Relaxed crystal structures

CoScVS4 (C2/m), relaxed in r2SCAN+rVV10:
{"group": "C2/m", "cell": {"a": 7.215, "b": 7.156, "c": 9.5, "beta": 91.96}, "sites": [["Co", "4g", 0, 0.1984, 0], ["Sc", "4h", 0, 0.2492, 0.5], ["V", "4i", 0.1982, 0, 0.2234], ["S", "4i", 0.249, 0, 0.4833], ["S", "4i", 0.2559, 0, 0.9927], ["S", "8j", 0.0119, 0.2567, 0.7621]]}

CoScVS4 (P4122), relaxed in r2SCAN+rVV10:
{"group": "P4_122", "cell": {"a": 7.149, "c": 10.217}, "sites": [["Sc", "4a", 0, 0.2574, 0], ["V", "4b", 0.5, 0.2504, 0], ["Co", "4c", 0.2545, 0.2545, 0.375], ["S", "8d", 0.9895, 0.2602, 0.2509], ["S", "8d", 0.5061, 0.2643, 0.2398]]}

CoScVS4 (Cm), relaxed in r2SCAN+rVV10:
{"group": "Cm", "cell": {"a": 12.849, "b": 3.511, "c": 5.887, "beta": 113.57}, "sites": [["Sc", "2a", 0, 0, 0], ["V", "2a", 0.263, 0, 0.3056], ["Co", "2a", 0.7431, 0, 0.6768], ["S", "2a", 0.3604, 0, 0.0095], ["S", "2a", 0.6474, 0, 0.9873], ["S", "2a", 0.882, 0, 0.5272], ["S", "2a", 0.1269, 0, 0.4618]]}

CoScVS4 (Cm), relaxed in r2SCAN+rVV10:
{"group": "Cm", "cell": {"a": 11.76, "b": 3.542, "c": 5.917, "beta": 97.79}, "sites": [["Sc", "2a", 0, 0, 0], ["V", "2a", 0.2532, 0, 0.7079], ["Co", "2a", 0.7428, 0, 0.3062], ["S", "2a", 0.1234, 0, 0.3897], ["S", "2a", 0.8762, 0, 0.6147], ["S", "2a", 0.6439, 0, 0.8963], ["S", "2a", 0.3638, 0, 0.1034]]}

CoScVS4 (I-42d), relaxed in r2SCAN+rVV10:
{"group": "I-42d", "cell": {"a": 10.096, "c": 20.453}, "sites": [["V", "16e", 0.1131, 0.1158, 0.0604], ["Sc", "16e", 0.1362, 0.1252, 0.5637], ["Co", "8d", 0.7533, 0.25, 0.125], ["Co", "8c", 0, 0, 0.2484], ["S", "16e", 0.1192, 0.1217, 0.942], ["S", "16e", 0.1272, 0.12, 0.4389], ["S", "16e", 0.1137, 0.3626, 0.0696], ["S", "16e", 0.3587, 0.1227, 0.062]]}

CoScVS4 (C2/m), relaxed in r2SCAN+rVV10:
{"group": "C2/m", "cell": {"a": 12.4, "b": 7.143, "c": 5.958, "beta": 88.28}, "sites": [["Sc", "2a", 0, 0, 0], ["Sc", "2b", 0, 0.5, 0], ["V", "4e", 0.25, 0.25, 0], ["Co", "4i", 0.3274, 0, 0.4005], ["S", "4i", 0.1687, 0, 0.2352], ["S", "4i", 0.3287, 0, 0.7726], ["S", "8j", 0.4072, 0.2525, 0.2427]]}

CoScVS4 (Cm), relaxed in r2SCAN+rVV10:
{"group": "Cm", "cell": {"a": 12.776, "b": 3.527, "c": 6.1, "beta": 118.06}, "sites": [["Co", "2a", 0, 0, 0], ["V", "2a", 0.2518, 0, 0.2738], ["Sc", "2a", 0.7334, 0, 0.7298], ["S", "2a", 0.3676, 0, 0.039], ["S", "2a", 0.6219, 0, 0.9774], ["S", "2a", 0.8746, 0, 0.5439], ["S", "2a", 0.1116, 0, 0.428]]}

CoScVS4 (Imma), relaxed in r2SCAN+rVV10:
{"group": "Imma", "cell": {"a": 7.208, "b": 7.254, "c": 10.018}, "sites": [["Co", "4e", 0, 0.25, 0.1244], ["V", "4b", 0, 0, 0.5], ["Sc", "4d", 0.25, 0.25, 0.75], ["S", "8h", 0, -0.002, 0.259], ["S", "8i", 0.2691, 0.25, 0.0035]]}

CoScVS4 (C2), relaxed in r2SCAN+rVV10:
{"group": "C2", "cell": {"a": 22.824, "b": 10.063, "c": 7.202, "beta": 108.57}, "sites": [["Sc", "4c", 0.0858, 0.125, 0.0803], ["Sc", "4c", 0.001, 0.865, 0.2542], ["Sc", "4c", 0.1693, 0.3776, 0.4172], ["V", "4c", 0.25, 0.6225, 0.7547], ["V", "4c", 0.1668, 0.3808, 0.9105], ["V", "4c", 0.085, 0.6168, 0.5913], ["Co", "2a", 0, 0.5009, 0], ["Co", "2b", 0, 0.2534, 0.5], ["Co", "4c", 0.1682, -0.0031, 0.6687], ["Co", "4c", 0.169, 0.7442, 0.1702], ["S", "4c", 0.9175, 0.8713, 0.9203], ["S", "4c", -0.0016, 0.1211, 0.7538], ["S", "4c", 0.0873, 0.3791, 0.589], ["S", "4c", 0.1691, 0.629, 0.4433], ["S", "4c", 0.1665, 0.6189, 0.9033], ["S", "4c", 0.2482, 0.3834, 0.7612], ["S", "4c", 0.2472, 0.3649, 0.2317], ["S", "4c", -0.002, 0.6138, 0.7245], ["S", "4c", 0.411, 0.8792, 0.9244], ["S", "4c", 0.1713, 0.1246, 0.4108], ["S", "4c", 0.1718, 0.1362, 0.9234], ["S", "4c", 0.9161, 0.8601, 0.412]]}

CoScVS4 (P3), relaxed in r2SCAN+rVV10:
{"group": "P3", "cell": {"a": 6.219, "c": 23.818}, "sites": [["S", "3d", 0.3327, 0.0025, 0], ["Co", "3d", 0.6626, -0.0032, 0.0353], ["S", "3d", 0.6658, -0.0003, 0.1296], ["Co", "1a", 0, 0, 0.163], ["Co", "1b", "1/3", "2/3", 0.1616], ["Co", "1c", "2/3", "1/3", 0.1633], ["S", "1a", 0, 0, 0.2576], ["S", "1b", "1/3", "2/3", 0.2571], ["S", "1c", "2/3", "1/3", 0.2578], ["Sc", "3d", 0.3332, -0.0002, 0.3187], ["S", "3d", 0.6636, -0.0029, 0.3814], ["Sc", "1b", "1/3", "2/3", 0.4447], ["S", "3d", 0.3255, -0.0147, 0.5126], ["V", "1a", 0, 0, 0.5678], ["V", "1b", "1/3", "2/3", 0.5789], ["V", "1c", "2/3", "1/3", 0.5569], ["S", "3d", 0.6751, 0.0136, 0.6236], ["Sc", "1c", "2/3", "1/3", 0.69], ["S", "3d", 0.3469, 0.0052, 0.757], ["V", "1a", 0, 0, 0.8015], ["V", "1b", "1/3", "2/3", 0.8126], ["V", "1c", "2/3", "1/3", 0.8234], ["S", "3d", 0.6734, -0.0077, 0.868], ["Sc", "1a", 0, 0, 0.9352]]}

MgScVS4 (Cm), relaxed in r2SCAN+rVV10:
{"group": "Cm", "cell": {"a": 13.079, "b": 3.632, "c": 6.267, "beta": 116.14}, "sites": [["Sc", "2a", 0, 0, 0], ["V", "2a", 0.2723, 0, 0.2923], ["Mg", "2a", 0.7253, 0, 0.7082], ["S", "2a", 0.3636, 0, 0.0192], ["S", "2a", 0.6391, 0, 0.9927], ["S", "2a", 0.877, 0, 0.5354], ["S", "2a", 0.1275, 0, 0.4339]]}

CoScVS4 (C2/m), relaxed in r2SCAN+rVV10:
{"group": "C2/m", "cell": {"a": 12.323, "b": 3.557, "c": 23.128, "beta": 100.4}, "sites": [["Co", "4i", 0.1111, 0, 0.2581], ["Co", "4i", 0.3528, 0, 0.8899], ["Sc", "4i", 0.0987, 0, 0.6406], ["Sc", "4i", 0.1932, 0, 0.4319], ["V", "4i", 0.1791, 0, 0.9514], ["V", "4i", 0.4755, 0, 0.1861], ["S", "4i", 0.0031, 0, 0.1109], ["S", "4i", 0.0701, 0, 0.7522], ["S", "4i", 0.1608, 0, 0.5381], ["S", "4i", 0.2579, 0, 0.3331], ["S", "4i", 0.2903, 0, 0.1195], ["S", "4i", 0.3371, 0, 0.7892], ["S", "4i", 0.3695, 0, 0.9902], ["S", "4i", 0.4529, 0, 0.6073]]}
